Relaxed surfaces of GeTi3Ru4 (Im-3m)

Miller indices refer to the conventional cell with roughly a = 6.1 Å. A slab's termination, or an adsorbate's site, needn't be the most stable one. Unless it was free, the lattice is the bulk crystal's, which may come from another functional.

A (110) slab (3 Ge, 12 Ru and 9 Ti atoms), relaxed in r2SCAN with the first 8 atoms held:
24
Lattice="5.2685 0 0 -1.7562 4.9672 0 0 0 25.4543" pbc="T T F"
Ru 0.878 1.242 11.652
Ti 3.512 1.242 11.652
Ti 0 3.725 11.652
Ru 2.634 3.725 11.652
Ge 0 0 13.803
Ru 2.634 0 13.803
Ru -0.878 2.484 13.803
Ti 1.756 2.484 13.803
Ti 3.428 1.301 7.339
Ti 0.084 3.666 7.339
Ru 0.842 1.191 7.459
Ru 2.67 3.776 7.459
Ti 0 0 9.448
Ru 2.634 0 9.508
Ru -0.878 2.484 9.508
Ge 1.756 2.484 9.521
Ru 0.875 1.238 15.94
Ru 2.637 3.729 15.94
Ti 3.496 1.253 16.007
Ti 0.017 3.714 16.007
Ru 2.634 0 17.984
Ru -0.878 2.484 17.984
Ti 0 0 18.128
Ge 1.756 2.484 18.156

A (211) slab (5 Ge, 20 Ru and 15 Ti atoms), relaxed in r2SCAN with the first 16 atoms held:
40
Lattice="5.2685 0 0 0 8.6035 0 0 0 25.8762" pbc="T T F"
Ti 0 0 11.075
Ru 2.634 0 11.075
Ge 0 4.302 11.075
Ru 2.634 4.302 11.075
Ru 0.878 2.151 12.317
Ti 3.512 2.151 12.317
Ru 0.878 6.453 12.317
Ti 3.512 6.453 12.317
Ge 1.756 0 13.559
Ru 4.39 0 13.559
Ti 1.756 4.302 13.559
Ru 4.39 4.302 13.559
Ti 0 2.151 14.801
Ru 2.634 2.151 14.801
Ti 0 6.453 14.801
Ru 2.634 6.453 14.801
Ti 5.14 2.114 7.438
Ti 5.14 6.49 7.438
Ru 2.589 2.165 7.569
Ru 2.589 6.438 7.569
Ge 3.499 0 8.536
Ru 0.756 4.302 8.53
Ti 3.457 4.302 8.515
Ru 0.829 0 8.588
Ti 1.76 2.166 9.805
Ti 1.76 6.437 9.805
Ru 4.4 2.142 9.855
Ru 4.4 6.461 9.855
Ru 0.882 0 15.991
Ru 0.851 4.302 15.998
Ge 3.483 4.302 16.02
Ti 3.496 0 16.073
Ru 4.448 2.172 17.241
Ru 4.448 6.431 17.241
Ti 1.759 2.136 17.405
Ti 1.759 6.468 17.405
Ru 2.703 0 18.334
Ge 0.064 0 18.416
Ru 2.381 4.302 18.367
Ti 5.217 4.302 18.383

A (310) slab (6 Ge, 24 Ru and 18 Ti atoms), relaxed in r2SCAN with the first 16 atoms held:
48
Lattice="6.0836 0 0 -3.0418 9.619 0 0 0 25.2809" pbc="T T F"
Ru 1.521 0 11.198
Ru 4.563 0 11.198
Ti 0 4.809 11.198
Ti 3.042 4.809 11.198
Ru 1.521 2.886 12.159
Ru 4.563 2.886 12.159
Ti 0 7.695 12.159
Ge 3.042 7.695 12.159
Ti 0 0.962 13.121
Ti 3.042 0.962 13.121
Ru -1.521 5.771 13.121
Ru 1.521 5.771 13.121
Ge 0 3.848 14.083
Ti 3.042 3.848 14.083
Ru -1.521 8.657 14.083
Ru 1.521 8.657 14.083
Ti 0 2.728 7.405
Ti 3.042 2.676 7.515
Ru -1.505 7.724 7.588
Ru 1.505 7.724 7.588
Ti 3.042 5.857 8.241
Ru 1.481 1.079 8.295
Ru 4.603 1.079 8.295
Ge 0 5.751 8.31
Ru 1.522 3.87 9.227
Ru 4.562 3.87 9.227
Ti 3.042 8.644 9.235
Ti 0 8.677 9.226
Ti 0 1.911 10.231
Ge 3.042 1.913 10.269
Ru -1.524 6.706 10.25
Ru 1.524 6.706 10.25
Ru 1.523 1.935 15.019
Ru 4.561 1.935 15.019
Ti 0 6.737 15.053
Ti 3.042 6.734 15.101
Ru -1.51 4.787 16.036
Ru 1.51 4.787 16.036
Ge 0 9.59 15.989
Ti 3.042 9.617 16.07
Ru -1.481 7.616 16.906
Ru 1.481 7.616 16.906
Ti 0 2.815 16.977
Ti 3.042 2.848 17.084
Ru 1.499 1.071 17.716
Ru 4.584 1.071 17.716
Ti 0 5.859 17.843
Ge 3.042 5.857 17.875

A (411) slab (8 Ge, 32 Ru and 24 Ti atoms), relaxed in r2SCAN with the first 24 atoms held:
64
Lattice="8.6035 0 0 -4.3017 9.1254 0 0 0 25.4543" pbc="T T F"
Ru 0 0.507 10.935
Ru 4.302 0.507 10.935
Ti -2.151 5.07 10.935
Ti 2.151 5.07 10.935
Ru 2.151 2.535 11.652
Ru 6.453 2.535 11.652
Ti 0 7.098 11.652
Ge 4.302 7.098 11.652
Ti 2.151 0 12.369
Ti 6.453 0 12.369
Ru 0 4.563 12.369
Ru 4.302 4.563 12.369
Ti 0 2.028 13.086
Ge 4.302 2.028 13.086
Ru -2.151 6.591 13.086
Ru 2.151 6.591 13.086
Ti 2.151 4.056 13.803
Ti 6.453 4.056 13.803
Ru 0 8.618 13.803
Ru 4.302 8.618 13.803
Ru 2.151 1.521 14.52
Ru 6.453 1.521 14.52
Ge 0 6.084 14.52
Ti 4.302 6.084 14.52
Ge 4.302 4.018 7.499
Ti 0 3.825 7.571
Ru -2.258 8.594 7.55
Ru 2.258 8.594 7.55
Ru 0 1.528 8.135
Ti -2.176 6.211 8.064
Ti 2.176 6.211 8.064
Ru 4.302 1.59 8.233
Ru 2.126 3.637 8.794
Ru 6.477 3.637 8.794
Ge 0 8.123 8.758
Ti 4.302 8.119 8.768
Ti 2.147 1.049 9.425
Ti 6.457 1.049 9.425
Ru 0 5.607 9.434
Ru 4.302 5.628 9.479
Ti 4.302 3.015 10.202
Ru -2.136 7.593 10.231
Ru 2.136 7.593 10.231
Ge 0 3.042 10.268
Ru 0 3.552 15.195
Ru 4.302 3.557 15.203
Ti -2.136 8.128 15.254
Ti 2.136 8.128 15.254
Ge 0 0.965 15.932
Ru -2.138 5.556 15.977
Ru 2.138 5.556 15.977
Ti 4.302 0.989 16.062
Ru 4.302 7.506 16.686
Ti 2.167 3.028 16.772
Ti 6.436 3.028 16.772
Ru 0 7.499 16.772
Ru 2.113 0.28 17.279
Ru 6.49 0.28 17.279
Ti 0 4.963 17.314
Ge 4.302 5.042 17.369
Ru 4.302 2.53 17.88
Ru 0 2.63 17.871
Ti -2.146 7.153 18.03
Ti 2.146 7.153 18.03

A (321) slab (7 Ge, 28 Ru and 21 Ti atoms), relaxed in r2SCAN with the first 20 atoms held:
56
Lattice="5.2685 0 0 -1.7562 13.142 0 0 0 26.0813" pbc="T T F"
Ti 1.756 0.939 11.415
Ru 4.39 0.939 11.415
Ru 0.878 7.51 11.415
Ge 3.512 7.51 11.415
Ti 1.756 5.163 12.228
Ru 4.39 5.163 12.228
Ru 0.878 11.734 12.228
Ti 3.512 11.734 12.228
Ge 0 2.816 13.041
Ru 2.634 2.816 13.041
Ru -0.878 9.387 13.041
Ti 1.756 9.387 13.041
Ru 0.878 0.469 13.854
Ti 3.512 0.469 13.854
Ti 0 7.04 13.854
Ru 2.634 7.04 13.854
Ru 0.878 4.694 14.667
Ti 3.512 4.694 14.667
Ge 0 11.265 14.667
Ru 2.634 11.265 14.667
Ti 0.093 12.614 7.524
Ru 2.917 12.61 7.502
Ti 3.453 10.349 8.14
Ru 4.335 3.723 8.35
Ge 1.687 3.752 8.287
Ru 0.871 10.327 8.305
Ti -0.009 1.449 8.854
Ru 2.58 1.378 9.018
Ti 1.818 7.932 8.971
Ru -0.861 8.055 9.052
Ti -0.043 5.662 9.662
Ru 2.559 5.639 9.834
Ru -0.866 12.198 9.84
Ge 1.781 12.219 9.838
Ti 3.522 3.299 10.57
Ti -0.016 9.824 10.572
Ru 2.622 9.858 10.62
Ru 0.867 3.277 10.651
Ti 1.779 2.357 15.51
Ru 4.414 2.352 15.459
Ru 0.869 8.904 15.464
Ti 3.507 8.921 15.505
Ru 2.655 0.007 16.249
Ti 0.008 0.013 16.304
Ru -0.849 6.561 16.287
Ge 1.769 6.506 16.369
Ru 2.671 4.187 16.981
Ti 0.011 4.266 17.132
Ru -0.76 10.798 17.157
Ti 1.834 10.782 17.181
Ru 2.672 8.499 17.699
Ru 0.93 1.856 17.79
Ti 0.13 8.413 17.813
Ge 3.544 1.971 17.941
Ru 2.668 12.756 18.497
Ti 0.147 12.719 18.606

A (431) slab (9 Ge, 36 Ru and 27 Ti atoms), relaxed in r2SCAN with the first 28 atoms held:
72
Lattice="5.2685 0 0 1.7562 17.9096 0 0 0 25.4378" pbc="T T F"
Ti 1.756 0.344 10.929
Ru 4.39 0.344 10.929
Ru 2.634 9.299 10.929
Ti 5.269 9.299 10.929
Ru 0.878 6.888 11.526
Ge 3.512 6.888 11.526
Ti 1.756 15.843 11.526
Ru 4.39 15.843 11.526
Ti 1.756 4.477 12.122
Ru 4.39 4.477 12.122
Ru 2.634 13.432 12.122
Ti 5.269 13.432 12.122
Ru 2.634 2.066 12.719
Ge 5.269 2.066 12.719
Ti 3.512 11.021 12.719
Ru 6.147 11.021 12.719
Ti 1.756 8.61 13.315
Ru 4.39 8.61 13.315
Ru 2.634 17.565 13.315
Ti 5.269 17.565 13.315
Ru 2.634 6.199 13.912
Ti 5.269 6.199 13.912
Ge 3.512 15.154 13.912
Ru 6.147 15.154 13.912
Ru 0.878 3.789 14.509
Ti 3.512 3.789 14.509
Ti 1.756 12.743 14.509
Ru 4.39 12.743 14.509
Ti 1.671 14.883 7.466
Ru 4.495 14.677 7.553
Ti 5.348 12.362 7.957
Ge 1.667 3.405 8.066
Ru 4.337 3.364 8.149
Ru 2.647 12.498 8.063
Ti 5.248 1.048 8.514
Ti 3.435 10.032 8.544
Ru 2.524 1.02 8.71
Ru 6.113 9.96 8.689
Ti 1.796 7.549 9.143
Ge 5.275 16.599 9.072
Ru 4.388 7.676 9.235
Ru 2.63 16.502 9.15
Ti 5.211 5.193 9.622
Ti 3.534 14.119 9.713
Ru 2.546 5.166 9.775
Ru 6.159 14.132 9.779
Ti 3.482 2.759 10.302
Ru 4.381 11.714 10.349
Ru 0.829 2.742 10.387
Ge 1.75 11.723 10.363
Ti 1.779 1.392 15.134
Ru 4.408 1.386 15.079
Ru 2.625 10.335 15.056
Ge 5.251 10.319 15.064
Ru 0.904 7.917 15.695
Ti 1.768 16.888 15.711
Ru 4.41 16.891 15.659
Ti 3.518 7.876 15.832
Ru 4.419 5.479 16.17
Ge 1.771 5.518 16.331
Ru 2.712 14.495 16.339
Ti 5.313 14.467 16.368
Ru 2.663 3.103 16.754
Ru 6.204 12.046 16.762
Ti 5.289 3.13 16.906
Ti 3.573 12.067 16.918
Ru 0.908 0.687 17.349
Ti 1.675 9.696 17.321
Ru 4.114 9.737 17.346
Ge 3.524 0.803 17.518
Ru 6.148 16.302 17.865
Ti 3.656 16.267 17.979

A (431) slab (9 Ge, 36 Ru and 27 Ti atoms), relaxed in r2SCAN with the first 32 atoms held:
72
Lattice="5.2685 0 0 1.7562 17.9096 0 0 0 24.8412" pbc="T T F"
Ru 0.878 5.855 10.333
Ti 3.512 5.855 10.333
Ti 1.756 14.81 10.333
Ru 4.39 14.81 10.333
Ge 1.756 3.444 10.929
Ru 4.39 3.444 10.929
Ru 2.634 12.399 10.929
Ti 5.269 12.399 10.929
Ru 2.634 1.033 11.526
Ti 5.269 1.033 11.526
Ti 3.512 9.988 11.526
Ru 6.147 9.988 11.526
Ti 1.756 7.577 12.122
Ru 4.39 7.577 12.122
Ru 2.634 16.532 12.122
Ge 5.269 16.532 12.122
Ru 2.634 5.166 12.719
Ti 5.269 5.166 12.719
Ti 3.512 14.121 12.719
Ru 6.147 14.121 12.719
Ru 0.878 2.755 13.315
Ti 3.512 2.755 13.315
Ge 1.756 11.71 13.315
Ru 4.39 11.71 13.315
Ti 1.756 0.344 13.912
Ru 4.39 0.344 13.912
Ru 2.634 9.299 13.912
Ti 5.269 9.299 13.912
Ru 0.878 6.888 14.509
Ge 3.512 6.888 14.509
Ti 1.756 15.843 14.509
Ru 4.39 15.843 14.509
Ru 1.174 8.875 7.49
Ti 3.613 8.883 7.511
Ge 6.951 17.843 7.467
Ru 4.347 17.819 7.553
Ti 1.716 6.565 7.934
Ti 5.228 15.524 7.943
Ru 4.385 6.546 8.09
Ru 2.53 15.456 8.124
Ti 5.326 4.092 8.544
Ge 3.499 13.065 8.514
Ru 2.665 4.21 8.639
Ru 6.114 13.086 8.679
Ti 3.461 1.747 9.018
Ti 1.763 10.725 9.005
Ru 4.369 10.681 9.149
Ru 0.792 1.72 9.176
Ti 3.482 17.218 9.702
Ru 2.652 8.269 9.786
Ge 5.297 8.288 9.782
Ru 6.104 17.214 9.793
Ti 1.736 4.488 15.127
Ru 4.377 4.459 15.068
Ru 2.65 13.442 15.064
Ti 5.276 13.436 15.118
Ru 2.64 2.061 15.69
Ru 6.24 11.022 15.736
Ge 5.268 1.991 15.77
Ti 3.581 11.01 15.771
Ru 4.472 8.623 16.175
Ru 2.658 17.535 16.165
Ti 1.836 8.608 16.311
Ti 5.261 17.59 16.33
Ru 2.651 6.103 16.793
Ru 6.182 15.139 16.76
Ti 5.219 6.216 16.897
Ge 3.524 15.242 16.926
Ru 0.794 3.915 17.281
Ru 4.398 12.843 17.266
Ti 3.6 3.722 17.373
Ti 1.894 12.798 17.373

A (321) slab (7 Ge, 28 Ru and 21 Ti atoms), relaxed in r2SCAN with the first 24 atoms held:
56
Lattice="5.2685 0 0 -1.7562 13.142 0 0 0 25.2684" pbc="T T F"
Ru 0.878 3.286 10.602
Ti 3.512 3.286 10.602
Ti 0 9.857 10.602
Ru 2.634 9.857 10.602
Ti 1.756 0.939 11.415
Ru 4.39 0.939 11.415
Ru 0.878 7.51 11.415
Ge 3.512 7.51 11.415
Ti 1.756 5.163 12.228
Ru 4.39 5.163 12.228
Ru 0.878 11.734 12.228
Ti 3.512 11.734 12.228
Ge 0 2.816 13.041
Ru 2.634 2.816 13.041
Ru -0.878 9.387 13.041
Ti 1.756 9.387 13.041
Ru 0.878 0.469 13.854
Ti 3.512 0.469 13.854
Ti 0 7.04 13.854
Ru 2.634 7.04 13.854
Ru 0.878 4.694 14.667
Ti 3.512 4.694 14.667
Ge 0 11.265 14.667
Ru 2.634 11.265 14.667
Ti 3.37 6.062 7.468
Ti 0.08 12.631 7.521
Ru 2.907 12.588 7.504
Ru 0.878 6.037 7.577
Ge 1.732 3.676 8.146
Ti 3.458 10.307 8.135
Ru 4.335 3.784 8.292
Ru 0.82 10.347 8.29
Ti -0.007 1.423 8.84
Ru -0.961 7.952 8.94
Ti 1.707 7.981 8.904
Ru 2.615 1.394 8.989
Ti -0.008 5.633 9.772
Ru 2.616 5.626 9.834
Ru -0.869 12.203 9.839
Ge 1.776 12.21 9.832
Ru 4.436 2.353 15.427
Ru 0.876 8.898 15.442
Ti 1.783 2.344 15.515
Ti 3.503 8.932 15.5
Ru 2.715 0.005 16.247
Ru -0.872 6.594 16.277
Ge 1.755 6.507 16.358
Ti -1.712 13.132 16.417
Ru 2.747 4.221 16.94
Ru -0.86 10.676 17.013
Ti 0.019 4.213 17.141
Ti 1.706 10.811 17.115
Ru 0.931 1.941 17.71
Ru 2.567 8.544 17.699
Ge 3.6 1.907 17.802
Ti 0.092 8.341 17.805
